Relaxed structures from a DFT study of Co on Si's site at the Frank partial of interstitial type in Si (Fd-3m)

They can include metastable forms and reference structures, such as a clean host or a free molecule. Learned potentials proposed many of the starting structures, and made any amorphous part.

The defect in the perfect supercell (CoSi575, charge -2, net moment 3 μB), relaxed in r2SCAN:
576
Lattice="20.0042 -18.8602 0 20.0042 18.8602 0 0 0 15.3993" pbc="T T T"
Si 22.227 -15.717 -0.001
Si 15.561 -13.363 -0.001
Si 22.231 -13.359 -0.001
Si 17.783 -12.574 -0.001
Si 11.115 -10.218 -0.001
Si 17.785 -10.217 -0.001
Si 24.459 -10.213 -0.001
Si 13.338 -9.431 -0.001
Si 20.008 -9.43 -0.001
Si 13.338 -7.073 -0.002
Si 20.009 -7.073 -0.001
Si 26.684 -7.066 0.005
Si 8.891 -6.286 -0.002
Si 15.561 -6.287 -0.001
Si 22.232 -6.288 -0.001
Si 8.892 -3.928 -0.001
Si 15.562 -3.929 -0.001
Si 22.234 -3.93 -0.001
Si 4.443 -3.144 -0.002
Si 11.115 -3.141 -0.001
Si 17.785 -3.143 -0.001
Si 11.116 -0.784 -0.001
Si 17.784 -0.786 -0.001
Si 24.456 -0.789 -0.001
Si 31.116 -0.798 0.004
Si 6.668 0.002 -0.001
Si 13.338 0.004 -0.001
Si 20.008 0 -0.001
Si 33.341 2.349 -0.002
Si 20.006 2.358 -0.002
Si 26.676 2.353 -0.002
Si 8.893 3.15 -0.001
Si 22.229 3.143 -0.002
Si 28.896 5.498 -0.002
Si 17.779 6.292 -0.002
Si 24.45 6.286 -0.002
Si 31.119 6.284 -0.002
Si 26.672 9.43 -0.002
Si 13.342 9.469 0.005
Si 15.524 12.556 0.005
Si 20 18.857 -0.002
Si 18.892 -15.719 1.923
Si 18.895 -13.361 1.924
Si 25.567 -13.356 1.923
Si 14.449 -12.575 1.923
Si 21.117 -12.574 1.924
Si 14.45 -10.217 1.924
Si 21.12 -10.216 1.924
Si 27.794 -10.209 1.92
Si 10.003 -9.431 1.923
Si 16.672 -9.431 1.924
Si 23.342 -9.429 1.923
Si 10.004 -7.073 1.923
Si 16.673 -7.073 1.924
Si 23.339 -7.071 1.928
Si 30.019 -7.061 1.906
Si 12.226 -6.286 1.923
Si 18.896 -6.288 1.924
Si 25.561 -6.29 1.923
Si 32.255 -6.304 1.893
Si 5.557 -3.928 1.923
Si 12.227 -3.928 1.923
Si 18.897 -3.93 1.923
Si 25.57 -3.931 1.923
Si 32.223 -3.944 1.906
Si 27.797 -3.152 1.913
Si 34.446 -3.155 1.914
Si 7.78 -3.142 1.923
Si 14.45 -3.142 1.923
Si 21.12 -3.145 1.923
Si 1.111 -0.788 1.923
Si 7.781 -0.784 1.923
Si 14.45 -0.784 1.923
Si 21.12 -0.787 1.923
Si 27.79 -0.793 1.923
Si 34.449 -0.797 1.919
Si 3.333 0 1.924
Si 10.004 0.003 1.924
Si 16.673 0.002 1.923
Si 23.343 -0.002 1.923
Si 30.01 0.002 1.922
Si 36.67 -0.006 1.921
Si 3.337 2.358 1.923
Si 10.005 2.361 1.923
Si 16.671 2.359 1.923
Si 23.341 2.356 1.923
Si 30.006 2.357 1.927
Si 36.674 2.352 1.923
Si 5.559 3.146 1.923
Si 18.894 3.146 1.923
Si 25.564 3.141 1.923
Si 32.23 3.14 1.923
Si 12.227 3.15 1.923
Si 12.227 5.508 1.92
Si 18.891 5.504 1.922
Si 25.562 5.499 1.923
Si 32.23 5.497 1.924
Si 7.785 6.294 1.922
Si 14.452 6.289 1.928
Si 21.115 6.288 1.923
Si 27.785 6.286 1.923
Si 14.443 8.643 1.915
Si 21.113 8.646 1.922
Si 27.784 8.644 1.923
Si 10.012 9.44 1.914
Si 16.665 9.435 1.923
Si 23.337 9.43 1.923
Si 16.67 11.794 1.914
Si 23.337 11.788 1.923
Si 18.893 12.57 1.928
Si 25.56 12.574 1.923
Si 18.888 14.928 1.92
Si 21.111 15.715 1.923
Si 20.005 -16.505 3.848
Si 22.227 -15.717 3.848
Si 15.56 -13.363 3.849
Si 22.231 -13.359 3.849
Si 17.782 -12.575 3.849
Si 24.453 -12.571 3.848
Si 11.115 -10.217 3.849
Si 17.784 -10.217 3.849
Si 24.456 -10.213 3.848
Si 13.337 -9.431 3.849
Si 20.006 -9.431 3.849
Si 26.68 -9.427 3.846
Si 13.337 -7.073 3.848
Si 26.68 -7.069 3.846
Si 8.893 -6.286 3.848
Si 15.56 -6.287 3.848
Si 28.908 -6.292 3.838
Si 8.892 -3.928 3.848
Si 15.561 -3.929 3.848
Si 22.232 -3.93 3.849
Si 28.901 -3.933 3.845
Si 35.557 -3.934 3.843
Si 31.128 -3.153 3.837
Si 4.444 -3.143 3.849
Si 11.115 -3.142 3.849
Si 17.785 -3.144 3.848
Si 24.457 -3.146 3.847
Si 4.447 -0.785 3.848
Si 11.116 -0.784 3.849
Si 17.785 -0.787 3.848
Si 24.454 -0.788 3.849
Si 31.117 -0.794 3.846
Si 37.784 -0.791 3.847
Si 6.669 0.002 3.849
Si 13.338 0.003 3.849
Si 20.008 0 3.848
Si 26.678 -0.004 3.847
Si 33.341 -0.007 3.845
Si 6.671 2.36 3.848
Si 13.338 2.36 3.848
Si 20.006 2.358 3.848
Si 26.675 2.354 3.849
Si 33.34 2.351 3.848
Si 8.894 3.148 3.848
Si 22.229 3.143 3.848
Si 35.563 3.139 3.848
Si 8.895 5.506 3.847
Si 22.227 5.501 3.848
Si 11.118 6.295 3.847
Si 17.782 6.289 3.849
Si 24.451 6.286 3.848
Si 31.119 6.285 3.849
Si 17.778 8.648 3.846
Si 24.45 8.644 3.848
Si 11.116 8.653 3.843
Si 13.342 9.436 3.844
Si 20.003 9.431 3.849
Si 26.673 9.431 3.848
Si 13.327 11.795 3.841
Si 20.008 11.789 3.85
Si 26.674 11.789 3.847
Si 15.556 12.568 3.843
Si 22.226 14.931 3.848
Si 17.777 15.711 3.847
Si 20.002 18.857 3.848
Si 20.005 -7.073 3.85
Si 22.227 -6.288 3.851
Si 15.563 3.142 3.851
Si 28.896 3.145 3.85
Si 15.56 5.498 3.85
Si 28.895 5.502 3.85
Si 22.23 12.572 3.851
Si 18.892 -15.719 5.773
Si 18.895 -13.361 5.774
Si 25.566 -13.356 5.774
Si 14.448 -12.576 5.773
Si 21.118 -12.574 5.774
Si 14.449 -10.218 5.773
Si 21.12 -10.216 5.774
Si 27.79 -10.21 5.774
Si 10.003 -9.43 5.774
Si 16.671 -9.431 5.774
Si 23.343 -9.43 5.774
Si 10.003 -7.072 5.773
Si 16.67 -7.073 5.774
Si 23.344 -7.071 5.774
Si 30.01 -7.067 5.774
Si 12.226 -6.286 5.774
Si 18.891 -6.287 5.774
Si 25.569 -6.289 5.774
Si 32.238 -6.292 5.774
Si 5.558 -3.928 5.773
Si 12.227 -3.929 5.774
Si 18.896 -3.93 5.774
Si 25.568 -3.931 5.774
Si 32.226 -3.933 5.773
Si 34.451 -3.151 5.773
Si 7.78 -3.142 5.773
Si 14.45 -3.142 5.774
Si 21.119 -3.144 5.774
Si 27.794 -3.15 5.774
Si 1.111 -0.787 5.773
Si 7.782 -0.784 5.774
Si 14.45 -0.785 5.774
Si 21.119 -0.786 5.774
Si 27.788 -0.791 5.773
Si 34.449 -0.793 5.773
Si 3.334 0 5.773
Si 10.004 0.003 5.774
Si 16.674 -0.003 5.774
Si 23.342 -0.001 5.774
Si 30.012 -0.006 5.773
Si 36.672 -0.005 5.773
Si 3.336 2.358 5.774
Si 10.005 2.361 5.774
Si 16.674 2.353 5.774
Si 23.34 2.357 5.773
Si 30.007 2.353 5.773
Si 36.674 2.353 5.773
Si 5.559 3.146 5.774
Si 12.228 3.149 5.774
Si 18.895 3.144 5.774
Si 25.564 3.142 5.773
Si 32.23 3.139 5.773
Si 12.226 5.507 5.774
Si 18.893 5.502 5.773
Si 25.562 5.5 5.773
Si 32.23 5.497 5.773
Si 7.784 6.292 5.774
Si 14.451 6.291 5.774
Si 21.117 6.287 5.773
Si 27.783 6.29 5.773
Si 14.444 8.65 5.773
Si 21.115 8.645 5.773
Si 27.783 8.647 5.773
Si 10.01 9.434 5.774
Si 16.669 9.432 5.773
Si 23.339 9.43 5.773
Si 16.665 11.791 5.773
Si 23.345 11.788 5.773
Si 18.891 12.571 5.773
Si 25.566 12.574 5.774
Si 18.89 14.929 5.773
Si 21.113 15.715 5.773
Si 20.005 -16.505 7.699
Si 22.227 -15.717 7.699
Si 15.56 -13.363 7.698
Si 22.231 -13.359 7.699
Si 17.782 -12.575 7.699
Si 24.453 -12.571 7.699
Si 11.115 -10.217 7.698
Si 17.784 -10.217 7.698
Si 24.456 -10.213 7.699
Si 13.337 -9.431 7.699
Si 20.006 -9.431 7.698
Si 26.68 -9.427 7.701
Si 13.337 -7.073 7.699
Si 20.005 -7.073 7.697
Si 26.68 -7.069 7.701
Si 8.893 -6.286 7.699
Si 15.559 -6.287 7.699
Si 22.227 -6.288 7.697
Si 28.908 -6.292 7.709
Si 8.892 -3.928 7.699
Si 15.561 -3.929 7.699
Si 22.232 -3.93 7.698
Si 28.902 -3.933 7.702
Si 35.557 -3.934 7.704
Si 31.128 -3.153 7.709
Si 4.445 -3.143 7.698
Si 11.115 -3.142 7.699
Si 17.785 -3.144 7.699
Si 24.457 -3.146 7.7
Si 4.447 -0.785 7.698
Si 11.116 -0.784 7.699
Si 17.785 -0.787 7.7
Si 24.454 -0.788 7.698
Si 31.117 -0.794 7.701
Si 37.784 -0.791 7.7
Si 6.669 0.002 7.698
Si 13.338 0.003 7.699
Si 20.008 0 7.699
Si 26.678 -0.004 7.7
Si 33.341 -0.007 7.701
Si 6.671 2.36 7.699
Si 13.338 2.36 7.699
Si 20.006 2.358 7.699
Si 26.675 2.354 7.698
Si 33.34 2.351 7.699
Si 8.894 3.148 7.699
Si 15.563 3.142 7.696
Si 22.229 3.143 7.699
Si 28.896 3.145 7.696
Si 35.563 3.139 7.699
Si 8.895 5.506 7.7
Si 15.56 5.498 7.697
Si 22.227 5.501 7.699
Si 28.895 5.502 7.696
Si 11.118 6.295 7.7
Si 17.782 6.289 7.698
Si 24.451 6.286 7.699
Si 31.119 6.285 7.698
Si 17.778 8.648 7.701
Si 24.45 8.644 7.699
Si 11.117 8.653 7.704
Si 13.342 9.436 7.703
Si 20.003 9.431 7.698
Si 26.673 9.431 7.699
Si 13.327 11.795 7.707
Si 20.008 11.789 7.697
Si 26.674 11.789 7.7
Si 15.556 12.568 7.703
Si 22.23 12.573 7.696
Si 22.226 14.931 7.699
Si 17.777 15.711 7.7
Si 20.002 18.857 7.699
Si 18.892 -15.719 9.624
Si 18.895 -13.361 9.623
Si 25.567 -13.356 9.624
Si 14.448 -12.575 9.623
Si 21.117 -12.574 9.623
Si 14.45 -10.218 9.623
Si 21.12 -10.216 9.623
Si 27.794 -10.208 9.627
Si 10.003 -9.431 9.623
Si 16.672 -9.431 9.623
Si 23.342 -9.429 9.624
Si 10.004 -7.073 9.624
Si 16.673 -7.073 9.623
Si 23.34 -7.071 9.62
Si 30.019 -7.061 9.641
Si 12.226 -6.286 9.624
Si 18.896 -6.288 9.624
Si 25.561 -6.29 9.625
Si 5.557 -3.928 9.624
Si 12.227 -3.928 9.624
Si 18.897 -3.93 9.624
Si 25.57 -3.931 9.624
Si 32.223 -3.944 9.64
Si 27.797 -3.152 9.634
Si 34.446 -3.155 9.633
Si 7.78 -3.142 9.623
Si 14.449 -3.142 9.624
Si 21.12 -3.145 9.624
Si 1.111 -0.788 9.624
Si 7.781 -0.785 9.623
Si 14.45 -0.784 9.624
Si 21.12 -0.787 9.623
Si 27.79 -0.793 9.623
Si 34.449 -0.797 9.627
Si 3.333 0 9.623
Si 10.004 0.003 9.623
Si 16.673 0.002 9.624
Si 23.343 -0.002 9.624
Si 30.01 0.002 9.624
Si 36.671 -0.006 9.625
Si 3.337 2.358 9.623
Si 10.005 2.361 9.624
Si 16.671 2.359 9.624
Si 23.341 2.356 9.623
Si 30.006 2.357 9.62
Si 36.674 2.352 9.624
Si 5.559 3.146 9.624
Si 18.894 3.146 9.623
Si 25.564 3.141 9.624
Si 32.23 3.14 9.624
Si 12.227 3.15 9.624
Si 12.227 5.508 9.627
Si 18.891 5.504 9.624
Si 25.562 5.499 9.623
Si 32.23 5.497 9.623
Si 7.785 6.294 9.626
Si 14.452 6.289 9.619
Si 21.115 6.288 9.623
Si 27.785 6.286 9.623
Si 14.442 8.643 9.632
Si 21.113 8.646 9.624
Si 27.784 8.644 9.623
Si 10.012 9.44 9.633
Si 16.665 9.435 9.623
Si 23.337 9.43 9.623
Si 16.671 11.794 9.632
Si 23.337 11.788 9.624
Si 18.893 12.57 9.619
Si 25.56 12.574 9.624
Si 18.889 14.928 9.627
Si 21.111 15.715 9.623
Si 32.255 -6.305 9.654
Si 20.005 -16.505 11.548
Si 22.227 -15.717 11.548
Si 15.561 -13.363 11.548
Si 22.231 -13.359 11.548
Si 17.783 -12.574 11.548
Si 24.453 -12.571 11.549
Si 11.115 -10.218 11.548
Si 17.785 -10.217 11.548
Si 24.459 -10.213 11.548
Si 13.338 -9.431 11.548
Si 20.008 -9.43 11.549
Si 13.338 -7.073 11.548
Si 20.009 -7.073 11.548
Si 26.684 -7.066 11.543
Si 8.891 -6.286 11.548
Si 15.561 -6.287 11.549
Si 22.232 -6.288 11.549
Si 8.892 -3.928 11.548
Si 15.562 -3.929 11.548
Si 22.234 -3.93 11.548
Si 4.443 -3.144 11.548
Si 11.115 -3.142 11.548
Si 17.785 -3.143 11.549
Si 24.458 -3.147 11.55
Si 4.446 -0.786 11.548
Si 11.116 -0.784 11.549
Si 17.785 -0.786 11.549
Si 24.456 -0.789 11.548
Si 31.116 -0.798 11.542
Si 6.668 0.002 11.548
Si 13.338 0.004 11.549
Si 20.008 0 11.548
Si 26.68 -0.005 11.55
Si 33.341 2.349 11.548
Si 6.671 2.359 11.549
Si 13.337 2.362 11.549
Si 20.006 2.358 11.548
Si 26.676 2.353 11.548
Si 8.893 3.15 11.549
Si 15.56 3.149 11.549
Si 22.229 3.143 11.548
Si 28.898 3.141 11.549
Si 35.563 3.14 11.549
Si 22.227 5.501 11.548
Si 28.896 5.498 11.548
Si 11.117 6.306 11.55
Si 17.779 6.292 11.548
Si 24.45 6.286 11.548
Si 31.119 6.284 11.548
Si 24.449 8.644 11.548
Si 19.999 9.432 11.548
Si 26.672 9.43 11.548
Si 13.342 9.47 11.541
Si 19.999 11.79 11.55
Si 26.673 11.788 11.548
Si 15.524 12.556 11.541
Si 22.223 12.572 11.549
Si 22.224 14.93 11.549
Si 17.765 15.708 11.549
Si 20 18.857 11.548
Si 26.68 -9.425 11.553
Si 28.911 -6.304 11.582
Si 28.917 -3.944 11.551
Si 35.55 -3.945 11.562
Si 31.14 -3.152 11.581
Si 37.783 -0.793 11.55
Si 33.339 -0.008 11.553
Si 8.897 5.507 11.551
Si 15.556 5.506 11.55
Si 11.124 8.663 11.563
Si 17.774 8.651 11.551
Si 13.288 11.823 11.635
Si 18.895 -15.714 13.473
Si 18.898 -13.358 13.473
Si 25.563 -13.363 13.473
Si 14.449 -12.576 13.473
Si 21.119 -12.571 13.473
Si 14.45 -10.218 13.473
Si 21.123 -10.214 13.473
Si 27.798 -10.217 13.473
Si 10.003 -9.431 13.473
Si 16.672 -9.431 13.473
Si 23.345 -9.428 13.473
Si 30.002 -9.389 13.473
Si 10.003 -7.073 13.473
Si 16.673 -7.073 13.473
Si 23.348 -7.07 13.473
Si 30.107 -7.037 13.473
Si 12.226 -6.286 13.473
Si 18.896 -6.287 13.473
Si 25.572 -6.291 13.473
Co 32.232 -6.287 13.474
Si 32.23 -4.035 13.473
Si 5.557 -3.929 13.473
Si 12.227 -3.928 13.473
Si 18.897 -3.93 13.473
Si 25.574 -3.932 13.473
Si 27.8 -3.154 13.473
Si 34.413 -3.152 13.473
Si 7.779 -3.142 13.473
Si 14.45 -3.142 13.473
Si 21.121 -3.145 13.473
Si 1.109 -0.79 13.473
Si 7.781 -0.784 13.473
Si 14.45 -0.784 13.473
Si 21.12 -0.787 13.473
Si 27.792 -0.796 13.473
Si 34.459 -0.799 13.473
Si 3.331 -0.003 13.473
Si 10.004 0.004 13.473
Si 16.673 0.002 13.473
Si 23.344 -0.002 13.473
Si 30.015 -0.008 13.473
Si 36.672 0.002 13.473
Si 30.008 2.349 13.473
Si 3.334 2.354 13.473
Si 10.005 2.362 13.473
Si 16.671 2.359 13.473
Si 23.341 2.356 13.473
Si 36.679 2.357 13.473
Si 5.555 3.142 13.473
Si 18.894 3.146 13.473
Si 25.564 3.141 13.473
Si 32.231 3.138 13.473
Si 12.227 3.153 13.473
Si 12.226 5.511 13.473
Si 18.891 5.504 13.473
Si 25.562 5.499 13.473
Si 32.23 5.496 13.473
Si 7.777 6.289 13.473
Si 14.447 6.305 13.473
Si 21.115 6.288 13.473
Si 27.785 6.286 13.473
Si 21.112 8.647 13.473
Si 27.784 8.644 13.473
Si 14.431 8.662 13.473
Si 16.658 9.44 13.473
Si 23.336 9.43 13.473
Si 16.648 11.798 13.473
Si 23.337 11.788 13.473
Si 18.876 12.568 13.473
Si 25.56 12.574 13.473
Si 18.884 14.927 13.473
Si 21.108 15.713 13.473
Si 13.288 11.822 15.313
Si 20.005 -16.505 15.398
Si 24.453 -12.571 15.398
Si 26.68 -9.425 15.393
Si 28.91 -6.304 15.364
Si 28.917 -3.944 15.395
Si 35.549 -3.944 15.383
Si 31.14 -3.152 15.364
Si 24.458 -3.147 15.397
Si 4.446 -0.786 15.398
Si 37.783 -0.793 15.396
Si 26.68 -0.005 15.396
Si 33.339 -0.008 15.393
Si 6.671 2.36 15.398
Si 13.337 2.362 15.397
Si 15.56 3.149 15.398
Si 28.898 3.141 15.397
Si 35.563 3.14 15.397
Si 8.897 5.507 15.396
Si 15.556 5.506 15.396
Si 22.227 5.501 15.398
Si 11.117 6.306 15.397
Si 24.449 8.644 15.398
Si 11.124 8.663 15.384
Si 17.774 8.65 15.395
Si 19.999 9.432 15.398
Si 19.999 11.79 15.396
Si 26.673 11.788 15.398
Si 22.223 12.572 15.398
Si 22.224 14.93 15.397
Si 17.765 15.708 15.396
